Relaxed structures from a DFT study of atomic Si adsorbed on Si-terminated hexagonal MoSi2(10-11)

They can include metastable forms and reference structures, such as a clean host or a free molecule. Learned potentials proposed many of the starting structures, and made any amorphous part.

A slab (Mo18Si43), relaxed in rev-vdW-DF2 with the first 27 atoms held:
61
Lattice="10.3614 0 0 -1.1248 10.3002 0 0 0 20" pbc="T T F"
Si 4.466 0.665 6
Si 9.451 2.389 6.018
Si 7.545 4.098 6
Si 2.169 5.822 6.018
Si 0.262 7.532 6
Si 5.248 9.255 6.018
Si 1.502 1.751 6.596
Si 4.58 5.184 6.596
Si 7.659 8.617 6.596
Si 7.383 1.099 7.139
Mo 5.476 2.832 7.148
Si 0.1 4.532 7.139
Mo 8.555 6.265 7.148
Si 3.179 7.965 7.139
Mo 1.273 9.699 7.148
Mo 9.818 0.487 7.717
Mo 2.536 3.92 7.717
Mo 5.614 7.354 7.717
Si 3.408 1.566 8.296
Mo 8.417 3.292 8.287
Si 6.487 4.999 8.296
Mo 1.134 6.726 8.287
Si -0.796 8.433 8.296
Mo 4.213 10.159 8.287
Si 0.491 2.657 8.839
Si 3.57 6.09 8.839
Si 6.649 9.524 8.839
Si 1.387 0.37 9.386
Si 6.368 2.093 9.431
Si 4.484 3.793 9.363
Si 9.435 5.537 9.428
Si 7.55 7.237 9.363
Si 2.156 8.992 9.422
Si 8.772 1.48 10.082
Si 1.455 4.9 10.067
Si 4.55 8.349 10.082
Mo 2.347 2.562 10.482
Mo 5.398 5.992 10.514
Mo 8.513 9.419 10.469
Si 4.287 0.825 10.618
Si 7.364 4.269 10.592
Si 0.066 7.688 10.602
Mo 2.487 7.054 11.08
Mo 6.725 0.174 11.186
Mo 9.805 3.604 11.197
Mo 5.278 3.037 11.617
Mo 8.334 6.498 11.608
Mo 1.076 9.915 11.633
Si 3.399 4.669 11.718
Si 0.314 1.248 11.822
Si 6.501 8.151 11.759
Si 7.68 2.4 12.24
Si 0.322 5.833 12.267
Si 3.476 9.221 12.272
Si 3.236 1.729 12.838
Si 6.346 5.178 12.822
Si 9.39 8.604 12.83
Si 7.649 10.281 12.831
Si 1.496 3.428 12.851
Si 4.391 6.899 12.906
Si 2.284 5.766 13.653

A slab (Mo18Si43), relaxed in rev-vdW-DF2 with the first 27 atoms held:
61
Lattice="10.3614 0 0 -1.1248 10.3002 0 0 0 20" pbc="T T F"
Si 4.466 0.665 6
Si 9.451 2.389 6.018
Si 7.545 4.098 6
Si 2.169 5.822 6.018
Si 0.262 7.532 6
Si 5.248 9.255 6.018
Si 1.502 1.751 6.596
Si 4.58 5.184 6.596
Si 7.659 8.617 6.596
Si 7.383 1.099 7.139
Mo 5.476 2.832 7.148
Si 0.1 4.532 7.139
Mo 8.555 6.265 7.148
Si 3.179 7.965 7.139
Mo 1.273 9.699 7.148
Mo 9.818 0.487 7.717
Mo 2.536 3.92 7.717
Mo 5.614 7.354 7.717
Si 3.408 1.566 8.296
Mo 8.417 3.292 8.287
Si 6.487 4.999 8.296
Mo 1.134 6.726 8.287
Si -0.796 8.433 8.296
Mo 4.213 10.159 8.287
Si 0.491 2.657 8.839
Si 3.57 6.09 8.839
Si 6.649 9.524 8.839
Si 1.384 0.369 9.395
Si 6.368 2.096 9.432
Si 4.471 3.801 9.378
Si 9.444 5.52 9.418
Si 7.555 7.239 9.366
Si 2.16 8.981 9.428
Si 8.786 1.482 10.092
Si 1.492 4.901 10.082
Si 4.568 8.356 10.067
Mo 2.341 2.549 10.493
Mo 5.407 6.001 10.497
Mo 8.532 9.414 10.469
Si 4.291 0.83 10.614
Si 7.348 4.274 10.58
Si 0.057 7.65 10.567
Mo 2.495 7.074 11.103
Mo 6.751 0.187 11.191
Mo 9.783 3.625 11.17
Mo 5.256 3.056 11.617
Mo 8.335 6.48 11.606
Mo 1.105 9.854 11.681
Si 6.455 8.112 11.798
Si 0.38 1.294 11.878
Si 3.392 4.73 11.867
Si 7.659 2.441 12.228
Si 0.394 5.774 12.282
Si 3.554 9.236 12.26
Si 8.849 0.076 12.821
Si 3.198 1.745 12.849
Si 6.303 5.191 12.831
Si 9.243 8.556 12.809
Si 1.507 3.5 12.864
Si 4.46 6.895 12.895
Si 1.323 7.814 13.396
